Relaxed structures from a DFT study of Ru on Mo's site in free-standing monolayer 2H-MoTe2

They can include metastable forms and reference structures, such as a clean host or a free molecule. Learned potentials proposed many of the starting structures, and made any amorphous part.

A slab (Mo35RuTe72, charge -1, net moment 1 μB), relaxed in rev-vdW-DF2:
108
Lattice="21.2289 0 0 -10.6145 18.3848 0 0 0 20" pbc="T T F"
Te 3.589 2.071 8.147
Te -1.752 5.112 8.145
Te 8.745 17.296 8.115
Te 7.093 2.034 8.209
Te 10.626 2.039 8.193
Te 14.159 2.035 8.181
Te 17.709 2.018 8.202
Te 1.775 5.113 8.158
Te 5.309 5.123 8.207
Te 8.852 5.107 8.186
Te 12.395 5.104 8.197
Te 15.945 5.096 8.21
Te -3.536 8.17 8.193
Te 0.002 8.157 8.214
Te 3.537 8.176 8.18
Te 7.08 8.176 8.195
Te 10.621 8.173 8.195
Te 14.158 8.17 8.184
Te -5.309 11.238 8.191
Te -1.773 11.233 8.182
Te 1.759 11.231 8.189
Te 5.295 11.228 8.192
Te 8.843 11.234 8.181
Te 12.386 11.25 8.21
Te -7.076 14.316 8.161
Te -3.55 14.307 8.213
Te -0.008 14.291 8.189
Te 3.514 14.282 8.178
Te 7.05 14.278 8.204
Te 10.607 14.308 8.188
Te 5.275 17.342 8.195
Te -5.292 17.364 8.155
Te -1.761 17.358 8.18
Te 1.761 17.352 8.194
Te -8.9 17.45 8.344
Te 0.035 1.932 8.36
Mo 14.138 0 10
Mo 3.687 0.098 10
Mo 15.923 3.032 10
Mo 1.926 3.134 10
Mo 5.316 3.069 10
Mo 8.868 3.071 10
Mo 12.401 3.054 10
Mo -1.809 3.151 10
Mo -3.49 6.128 10
Mo 0 6.083 10
Mo 7.095 6.137 10
Mo 10.618 6.126 10
Mo 14.164 6.136 10
Mo 3.509 6.155 10
Mo -1.777 9.204 10
Mo 1.784 9.197 10
Mo 5.298 9.189 10
Mo 8.851 9.203 10
Mo 12.396 9.188 10
Mo 15.916 9.192 10
Mo -3.535 12.244 10
Mo -0.012 12.249 10
Mo 7.071 12.23 10
Mo -7.058 12.291 10
Mo 3.523 12.255 10
Mo 10.588 12.267 10
Mo -5.344 15.347 10
Mo -1.758 15.33 10
Mo 1.762 15.303 10
Mo 5.261 15.297 10
Mo 8.824 15.324 10
Mo 12.404 15.259 10
Ru 10.318 18.175 10
Mo -3.527 18.343 10
Mo 7.069 18.325 10
Mo -0.004 18.376 10
Te 0.035 1.931 11.64
Te -8.901 17.45 11.655
Te 7.094 2.034 11.791
Te 10.626 2.039 11.807
Te 14.159 2.035 11.818
Te 17.709 2.018 11.798
Te 1.775 5.113 11.842
Te 5.309 5.123 11.793
Te 8.853 5.107 11.813
Te 12.395 5.104 11.803
Te 15.945 5.096 11.79
Te -3.536 8.17 11.806
Te 0.002 8.158 11.786
Te 3.537 8.176 11.82
Te 7.08 8.176 11.805
Te 10.621 8.173 11.805
Te 14.158 8.17 11.816
Te -5.309 11.238 11.808
Te -1.773 11.233 11.818
Te 1.759 11.231 11.81
Te 5.295 11.228 11.808
Te 8.843 11.234 11.819
Te 12.385 11.25 11.79
Te -7.076 14.316 11.839
Te -3.55 14.307 11.787
Te -0.008 14.291 11.811
Te 3.514 14.282 11.822
Te 7.05 14.277 11.796
Te 10.608 14.308 11.813
Te 5.275 17.342 11.805
Te -5.292 17.364 11.845
Te -1.761 17.358 11.82
Te 1.761 17.352 11.806
Te 3.589 2.071 11.853
Te -1.752 5.112 11.855
Te 8.746 17.296 11.885

A slab (Mo35RuTe72, charge -2, net moment 2 μB), relaxed in rev-vdW-DF2:
108
Lattice="21.2289 0 0 -10.6145 18.3848 0 0 0 20" pbc="T T F"
Te 1.763 5.173 8.103
Te -5.255 17.327 8.103
Te 8.762 17.318 8.124
Te 3.52 2.034 8.229
Te 7.065 2.02 8.208
Te 10.612 2.039 8.193
Te 14.151 2.041 8.187
Te 17.699 2.035 8.188
Te -1.751 5.115 8.164
Te 5.28 5.111 8.208
Te 8.828 5.099 8.195
Te 12.382 5.106 8.197
Te 15.938 5.102 8.209
Te -3.534 8.174 8.194
Te 0 8.177 8.213
Te 3.538 8.189 8.19
Te 7.071 8.174 8.192
Te 10.612 8.174 8.198
Te 14.152 8.173 8.19
Te -5.302 11.238 8.194
Te -1.763 11.24 8.18
Te 1.765 11.243 8.186
Te 5.299 11.24 8.191
Te 8.842 11.239 8.187
Te 12.387 11.256 8.208
Te -7.057 14.31 8.159
Te -3.533 14.298 8.214
Te 0.004 14.294 8.186
Te 3.521 14.291 8.181
Te 7.057 14.29 8.2
Te 10.61 14.317 8.194
Te -1.755 17.356 8.189
Te 1.766 17.357 8.19
Te 5.288 17.355 8.203
Te 0.044 1.971 8.352
Te -8.887 17.437 8.354
Mo 14.135 0.002 10
Mo 15.92 3.042 10
Mo 5.303 3.064 10
Mo 8.848 3.056 10
Mo 12.386 3.06 10
Mo 19.403 3.13 10
Mo 1.835 3.283 10
Mo -3.502 6.135 10
Mo 0.026 6.108 10
Mo 7.068 6.138 10
Mo 10.604 6.124 10
Mo 14.155 6.133 10
Mo 3.475 6.158 10
Mo -1.777 9.217 10
Mo 1.781 9.218 10
Mo 5.305 9.205 10
Mo 8.84 9.201 10
Mo 12.388 9.196 10
Mo 15.919 9.191 10
Mo -3.52 12.239 10
Mo 7.069 12.246 10
Mo -7.052 12.287 10
Mo -0.001 12.257 10
Mo 3.527 12.262 10
Mo 10.593 12.268 10
Mo 12.424 15.237 10
Mo -1.742 15.321 10
Mo 1.768 15.312 10
Mo 5.272 15.3 10
Mo 8.817 15.338 10
Mo -5.314 15.353 10
Ru 10.33 18.224 10
Mo -6.854 18.335 10
Mo -3.545 18.316 10
Mo 0.008 18.378 10
Mo 7.076 18.365 10
Te 0.044 1.971 11.648
Te -8.887 17.437 11.646
Te 3.52 2.034 11.771
Te 7.065 2.02 11.792
Te 10.612 2.039 11.807
Te 14.151 2.041 11.813
Te 17.699 2.035 11.812
Te -1.751 5.115 11.836
Te 5.281 5.111 11.792
Te 8.828 5.099 11.805
Te 12.382 5.106 11.803
Te 15.938 5.102 11.792
Te -3.534 8.174 11.806
Te 0 8.177 11.787
Te 3.538 8.189 11.81
Te 7.071 8.174 11.808
Te 10.612 8.174 11.802
Te 14.152 8.173 11.81
Te -5.302 11.238 11.806
Te -1.763 11.24 11.82
Te 1.765 11.243 11.814
Te 5.299 11.239 11.809
Te 8.842 11.239 11.813
Te 12.387 11.256 11.792
Te -7.057 14.31 11.841
Te -3.533 14.298 11.786
Te 0.004 14.294 11.814
Te 3.521 14.291 11.819
Te 7.056 14.29 11.8
Te 10.61 14.317 11.806
Te -1.755 17.356 11.811
Te 1.766 17.357 11.81
Te 5.288 17.355 11.797
Te 1.763 5.173 11.897
Te -5.255 17.327 11.897
Te 8.762 17.318 11.877
